Relaxed structures from a DFT study of RuCpEt(CO)2 adsorbed on bare TiN(100)

They can include metastable forms and reference structures, such as a clean host or a free molecule. Learned potentials proposed many of the starting structures, and made any amorphous part.

A slab (C9H10N52O2RuTi52), relaxed in r2SCAN+rVV10 with the first 52 atoms held:
126
Lattice="10.77 0 0 0 10.77 0 0 0 27" pbc="T T F"
N 0 0 5
Ti 2.071 0.414 5
N 4.142 0.828 5
Ti 6.213 1.243 5
N 8.285 1.657 5
Ti 10.356 2.071 5
N 1.657 2.485 5
Ti 3.728 2.9 5
N 5.799 3.314 5
Ti 7.87 3.728 5
N 9.941 4.142 5
Ti 1.243 4.557 5
N 3.314 4.971 5
Ti 5.385 5.385 5
N 7.456 5.799 5
Ti 9.527 6.213 5
N 0.828 6.628 5
Ti 2.9 7.042 5
N 4.971 7.456 5
Ti 7.042 7.87 5
N 9.113 8.285 5
Ti 0.414 8.699 5
N 2.485 9.113 5
Ti 4.557 9.527 5
N 6.628 9.941 5
Ti 8.699 10.356 5
Ti 0 0 7.112
N 2.071 0.414 7.112
Ti 4.142 0.828 7.112
N 6.213 1.243 7.112
Ti 8.285 1.657 7.112
N 10.356 2.071 7.112
Ti 1.657 2.485 7.112
N 3.728 2.9 7.112
Ti 5.799 3.314 7.112
N 7.87 3.728 7.112
Ti 9.941 4.142 7.112
N 1.243 4.557 7.112
Ti 3.314 4.971 7.112
N 5.385 5.385 7.112
Ti 7.456 5.799 7.112
N 9.527 6.213 7.112
Ti 0.828 6.628 7.112
N 2.9 7.042 7.112
Ti 4.971 7.456 7.112
N 7.042 7.87 7.112
Ti 9.113 8.285 7.112
N 0.414 8.699 7.112
Ti 2.485 9.113 7.112
N 4.557 9.527 7.112
Ti 6.628 9.941 7.112
N 8.699 10.356 7.112
Ti 2.073 0.416 9.216
N 4.144 0.83 9.238
Ti 6.226 1.202 9.227
N 8.281 1.651 9.246
Ti 10.337 2.064 9.23
N 1.654 2.486 9.236
Ti 3.732 2.907 9.217
N 5.798 3.312 9.241
Ti 7.87 3.698 9.227
N 9.94 4.137 9.239
Ti 1.243 4.558 9.222
N 3.316 4.976 9.239
Ti 5.385 5.412 9.224
N 7.457 5.8 9.241
Ti 9.524 6.204 9.216
N 0.832 6.629 9.236
Ti 2.919 7.052 9.232
N 4.974 7.461 9.246
Ti 7.026 7.909 9.223
N 9.111 8.284 9.241
Ti 0.415 8.698 9.214
N 2.493 9.118 9.241
Ti 4.593 9.528 9.23
Ti 8.661 10.358 9.23
N 10.762 10.766 9.242
N 6.628 9.941 9.279
Ti 0.009 0.002 11.226
Ti 4.131 0.839 11.231
Ti 1.656 2.489 11.225
Ti 5.795 3.325 11.222
Ti 9.938 4.136 11.231
Ti 3.316 4.977 11.23
Ti 7.461 5.79 11.221
Ti 0.83 6.625 11.225
Ti 9.122 8.279 11.221
Ti 2.475 9.115 11.228
N 6.168 1.267 11.304
Ti 8.278 1.64 11.332
Ti 4.982 7.461 11.334
N 7.09 7.844 11.309
N 4.516 9.561 11.308
N 8.734 10.325 11.321
N 2.063 0.42 11.372
N 10.361 2.068 11.37
N 3.722 2.912 11.371
N 7.866 3.73 11.365
N 1.242 4.557 11.38
N 5.389 5.383 11.363
N 9.533 6.204 11.377
N 2.894 7.045 11.37
N 0.42 8.695 11.379
Ti 6.626 9.931 11.713
O 5.164 7.706 13.444
C 5.787 8.768 13.429
C 7.346 0.422 13.473
H 4.613 0.864 13.501
O 8.069 1.411 13.459
H 3.28 9.539 14.087
C 4.671 0.389 14.494
Ru 6.483 10.015 14.631
H 2.509 0.237 14.706
C 3.402 10.376 14.783
H 4.776 1.229 15.188
H 7.73 7.455 15.613
H 9.316 9.631 15.616
H 3.417 9.945 15.787
C 7.467 8.43 15.992
C 8.305 9.583 15.992
C 6.22 8.789 16.569
C 7.58 10.658 16.575
H 7.933 0.899 16.701
H 5.368 8.141 16.699
C 6.286 10.173 16.901
H 5.489 10.753 17.34

A slab (C9H10N52O2RuTi52), relaxed in r2SCAN+rVV10 with the first 52 atoms held:
126
Lattice="10.77 0 0 0 10.77 0 0 0 27" pbc="T T F"
N 0 0 5
Ti 2.071 0.414 5
N 4.142 0.828 5
Ti 6.213 1.243 5
N 8.285 1.657 5
Ti 10.356 2.071 5
N 1.657 2.485 5
Ti 3.728 2.9 5
N 5.799 3.314 5
Ti 7.87 3.728 5
N 9.941 4.142 5
Ti 1.243 4.557 5
N 3.314 4.971 5
Ti 5.385 5.385 5
N 7.456 5.799 5
Ti 9.527 6.213 5
N 0.828 6.628 5
Ti 2.9 7.042 5
N 4.971 7.456 5
Ti 7.042 7.87 5
N 9.113 8.285 5
Ti 0.414 8.699 5
N 2.485 9.113 5
Ti 4.557 9.527 5
N 6.628 9.941 5
Ti 8.699 10.356 5
Ti 0 0 7.112
N 2.071 0.414 7.112
Ti 4.142 0.828 7.112
N 6.213 1.243 7.112
Ti 8.285 1.657 7.112
N 10.356 2.071 7.112
Ti 1.657 2.485 7.112
N 3.728 2.9 7.112
Ti 5.799 3.314 7.112
N 7.87 3.728 7.112
Ti 9.941 4.142 7.112
N 1.243 4.557 7.112
Ti 3.314 4.971 7.112
N 5.385 5.385 7.112
Ti 7.456 5.799 7.112
N 9.527 6.213 7.112
Ti 0.828 6.628 7.112
N 2.9 7.042 7.112
Ti 4.971 7.456 7.112
N 7.042 7.87 7.112
Ti 9.113 8.285 7.112
N 0.414 8.699 7.112
Ti 2.485 9.113 7.112
N 4.557 9.527 7.112
Ti 6.628 9.941 7.112
N 8.699 10.356 7.112
Ti 2.051 0.424 9.226
N 4.137 0.829 9.237
Ti 6.226 1.227 9.231
N 8.288 1.661 9.236
Ti 10.36 2.051 9.227
Ti 3.715 2.906 9.22
N 5.796 3.31 9.231
Ti 7.87 3.717 9.22
N 9.943 4.145 9.23
Ti 1.257 4.539 9.22
N 3.313 4.966 9.234
Ti 5.372 5.386 9.212
N 7.456 5.803 9.233
Ti 9.532 6.23 9.223
N 0.832 6.625 9.226
Ti 2.902 7.027 9.211
N 4.973 7.457 9.235
Ti 7.043 7.9 9.23
N 9.113 8.287 9.235
Ti 0.405 8.712 9.22
N 2.49 9.112 9.231
Ti 4.566 9.524 9.209
N 10.766 10.768 9.248
N 1.654 2.481 9.251
N 6.628 9.947 9.28
Ti 8.703 10.361 9.253
Ti 4.116 0.846 11.227
Ti 8.281 1.802 11.249
Ti 5.779 3.318 11.218
Ti 9.954 4.18 11.215
Ti 3.31 4.963 11.233
Ti 7.447 5.781 11.219
Ti 0.853 6.625 11.211
Ti 4.977 7.432 11.226
Ti 9.149 8.173 11.242
Ti 2.511 9.101 11.214
N 10.338 2.091 11.302
Ti 1.639 2.485 11.302
N 0.431 8.679 11.339
Ti 0.119 10.751 11.303
N 2.099 0.404 11.36
N 6.209 1.259 11.357
N 3.729 2.905 11.379
N 7.86 3.755 11.364
N 1.246 4.557 11.377
N 5.378 5.386 11.377
N 9.536 6.21 11.391
N 2.902 7.029 11.378
N 7.046 7.861 11.355
N 4.546 9.518 11.401
Ti 6.481 9.927 11.355
N 8.745 10.381 11.465
C 8.574 10.309 12.845
O 7.369 10.059 13.237
H 7.613 1.857 13.527
O 1.138 1.947 13.649
C 0.398 1.019 13.708
H 9.138 2.781 13.729
H 9.709 7.371 13.767
H 1.481 8.208 14.006
Ru 10.097 10.4 14.21
C 8.339 2.251 14.255
C 10.077 8.091 14.487
C 0.653 8.508 14.633
H 7.784 3.005 14.828
C 8.877 1.136 15.124
C 9.305 8.714 15.514
H 8.045 0.575 15.558
H 8.243 8.604 15.663
C 0.728 9.38 15.756
H 9.467 1.564 15.938
H 1.62 9.864 16.124
C 10.194 9.505 16.296
H 9.917 10.114 17.143

A slab (C9H10N52O2RuTi52), relaxed in rev-vdW-DF2 with the first 52 atoms held:
126
Lattice="10.7851 0 0 0 10.7851 0 0 0 27.0378" pbc="T T F"
N 0 0 5.007
Ti 2.074 0.415 5.007
N 4.148 0.829 5.007
Ti 6.222 1.245 5.007
N 8.297 1.659 5.007
Ti 10.37 2.074 5.007
N 1.659 2.489 5.007
Ti 3.733 2.904 5.007
N 5.807 3.319 5.007
Ti 7.881 3.733 5.007
N 9.955 4.148 5.007
Ti 1.245 4.563 5.007
N 3.319 4.978 5.007
Ti 5.393 5.393 5.007
N 7.466 5.807 5.007
Ti 9.54 6.222 5.007
N 0.829 6.637 5.007
Ti 2.904 7.052 5.007
N 4.978 7.466 5.007
Ti 7.052 7.881 5.007
N 9.126 8.297 5.007
Ti 0.415 8.711 5.007
N 2.489 9.126 5.007
Ti 4.563 9.54 5.007
N 6.637 9.955 5.007
Ti 8.711 10.37 5.007
Ti 0 0 7.122
N 2.074 0.415 7.122
Ti 4.148 0.829 7.122
N 6.222 1.245 7.122
Ti 8.297 1.659 7.122
N 10.37 2.074 7.122
Ti 1.659 2.489 7.122
N 3.733 2.904 7.122
Ti 5.807 3.319 7.122
N 7.881 3.733 7.122
Ti 9.955 4.148 7.122
N 1.245 4.563 7.122
Ti 3.319 4.978 7.122
N 5.393 5.393 7.122
Ti 7.466 5.807 7.122
N 9.54 6.222 7.122
Ti 0.829 6.637 7.122
N 2.904 7.052 7.122
Ti 4.978 7.466 7.122
N 7.052 7.881 7.122
Ti 9.126 8.297 7.122
N 0.415 8.711 7.122
Ti 2.489 9.126 7.122
N 4.563 9.54 7.122
Ti 6.637 9.955 7.122
N 8.711 10.37 7.122
Ti 2.076 0.417 9.224
Ti 6.235 1.205 9.237
Ti 10.352 2.068 9.238
N 1.655 2.489 9.249
Ti 3.736 2.91 9.225
Ti 7.882 3.705 9.235
Ti 1.244 4.564 9.23
Ti 5.392 5.419 9.233
Ti 9.539 6.213 9.224
N 0.833 6.638 9.249
Ti 2.923 7.06 9.239
Ti 7.036 7.919 9.234
Ti 0.416 8.71 9.223
Ti 4.599 9.541 9.24
Ti 8.674 10.372 9.239
N 4.15 0.831 9.252
N 8.293 1.654 9.255
N 5.806 3.316 9.253
N 9.954 4.143 9.252
N 3.32 4.982 9.252
N 7.467 5.809 9.253
N 4.981 7.472 9.256
N 9.124 8.296 9.254
N 2.497 9.131 9.253
N 6.637 9.955 9.299
N 10.778 10.781 9.254
Ti 0.008 0 11.239
Ti 4.136 0.842 11.245
Ti 1.657 2.492 11.239
Ti 5.803 3.329 11.235
Ti 9.954 4.144 11.244
Ti 3.319 4.981 11.244
Ti 7.471 5.799 11.235
Ti 0.831 6.635 11.239
Ti 9.136 8.289 11.237
Ti 2.48 9.128 11.24
N 6.177 1.267 11.324
Ti 8.294 1.649 11.338
Ti 4.984 7.467 11.34
N 7.099 7.856 11.329
N 4.523 9.575 11.329
N 8.746 10.34 11.337
N 2.066 0.42 11.387
N 10.376 2.072 11.383
N 3.727 2.915 11.386
N 7.878 3.736 11.379
N 1.244 4.564 11.393
N 5.397 5.39 11.378
N 9.546 6.213 11.392
N 2.898 7.055 11.383
N 0.42 8.707 11.393
Ti 6.638 9.946 11.712
C 7.376 0.423 13.487
O 8.093 1.423 13.476
O 5.155 7.712 13.464
C 5.794 8.771 13.454
H 4.634 0.815 13.553
H 3.289 9.558 14.304
C 4.734 0.39 14.573
Ru 6.543 10.002 14.654
H 2.574 0.297 14.887
C 3.464 10.429 14.957
H 4.893 1.265 15.225
H 9.404 9.41 15.5
H 7.643 7.357 15.611
C 8.404 9.448 15.926
C 7.475 8.363 15.988
H 3.51 10.048 15.989
C 7.792 10.59 16.526
H 8.233 0.794 16.615
C 6.284 8.831 16.615
H 5.388 8.247 16.806
C 6.478 10.216 16.924
H 5.749 0.083 17.398

A slab (C9H10N52O2RuTi52), relaxed in vdW-DF2 with the first 52 atoms held:
126
Lattice="11.0371 0 0 0 11.0371 0 0 0 27.6696" pbc="T T F"
N 0 0 5.124
Ti 2.122 0.424 5.124
N 4.245 0.849 5.124
Ti 6.367 1.274 5.124
N 8.491 1.698 5.124
Ti 10.613 2.122 5.124
N 1.698 2.547 5.124
Ti 3.821 2.972 5.124
N 5.943 3.396 5.124
Ti 8.065 3.821 5.124
N 10.188 4.245 5.124
Ti 1.274 4.67 5.124
N 3.396 5.094 5.124
Ti 5.519 5.519 5.124
N 7.641 5.943 5.124
Ti 9.763 6.367 5.124
N 0.849 6.792 5.124
Ti 2.972 7.217 5.124
N 5.094 7.641 5.124
Ti 7.217 8.065 5.124
N 9.339 8.491 5.124
Ti 0.424 8.915 5.124
N 2.547 9.339 5.124
Ti 4.67 9.763 5.124
N 6.792 10.188 5.124
Ti 8.915 10.613 5.124
Ti 0 0 7.288
N 2.122 0.424 7.288
Ti 4.245 0.849 7.288
N 6.367 1.274 7.288
Ti 8.491 1.698 7.288
N 10.613 2.122 7.288
Ti 1.698 2.547 7.288
N 3.821 2.972 7.288
Ti 5.943 3.396 7.288
N 8.065 3.821 7.288
Ti 10.188 4.245 7.288
N 1.274 4.67 7.288
Ti 3.396 5.094 7.288
N 5.519 5.519 7.288
Ti 7.641 5.943 7.288
N 9.763 6.367 7.288
Ti 0.849 6.792 7.288
N 2.972 7.217 7.288
Ti 5.094 7.641 7.288
N 7.217 8.065 7.288
Ti 9.339 8.491 7.288
N 0.424 8.915 7.288
Ti 2.547 9.339 7.288
N 4.67 9.763 7.288
Ti 6.792 10.188 7.288
N 8.915 10.613 7.288
Ti 2.126 0.428 9.441
Ti 3.824 2.981 9.438
Ti 1.273 4.671 9.446
Ti 9.763 6.357 9.44
Ti 0.425 8.913 9.437
N 4.248 0.853 9.48
Ti 6.386 1.229 9.47
N 8.488 1.694 9.48
Ti 10.593 2.119 9.457
N 1.695 2.547 9.476
N 5.945 3.395 9.482
Ti 8.069 3.788 9.453
N 10.186 4.242 9.477
N 3.398 5.097 9.479
Ti 5.516 5.551 9.452
N 7.642 5.943 9.478
N 0.853 6.795 9.476
Ti 2.994 7.223 9.457
N 5.097 7.646 9.493
Ti 7.197 8.111 9.459
N 9.338 8.491 9.481
N 2.553 9.344 9.478
Ti 4.713 9.762 9.469
N 6.792 10.187 9.508
Ti 8.871 10.621 9.47
N 11.03 11.034 9.483
Ti 0.007 -0.001 11.51
Ti 4.236 0.876 11.512
Ti 1.691 2.545 11.509
Ti 5.943 3.414 11.505
Ti 10.188 4.247 11.513
Ti 3.391 5.083 11.515
Ti 7.652 5.94 11.501
Ti 0.857 6.796 11.509
Ti 9.36 8.487 11.504
Ti 2.539 9.353 11.506
N 2.116 0.431 11.643
N 6.336 1.29 11.603
Ti 8.492 1.699 11.597
N 10.622 2.123 11.64
N 3.815 2.982 11.643
N 8.064 3.826 11.632
N 1.273 4.67 11.646
N 9.772 6.36 11.645
Ti 5.071 7.594 11.644
N 7.276 8.029 11.563
N 0.429 8.913 11.647
N 4.614 9.805 11.565
N 8.938 10.592 11.619
N 5.522 5.517 11.651
N 2.967 7.218 11.652
Ti 6.775 10.146 11.929
C 6.052 9.119 13.679
O 5.39 8.058 13.761
O 8.303 1.528 13.866
H 4.75 0.838 14.056
C 7.615 0.577 14.153
H 3.473 9.743 14.686
C 4.847 0.377 15.049
Ru 6.755 10.291 15.115
H 2.687 0.166 15.302
C 3.593 10.586 15.372
H 4.96 1.203 15.758
H 8.003 7.532 15.797
C 7.716 8.431 16.321
H 9.588 9.657 16.289
H 3.628 10.174 16.384
C 8.554 9.557 16.578
H 5.568 8.05 16.831
C 6.423 8.706 16.866
C 7.788 10.526 17.304
C 6.473 10.003 17.471
H 8.14 0.447 17.652
H 5.657 10.496 17.975
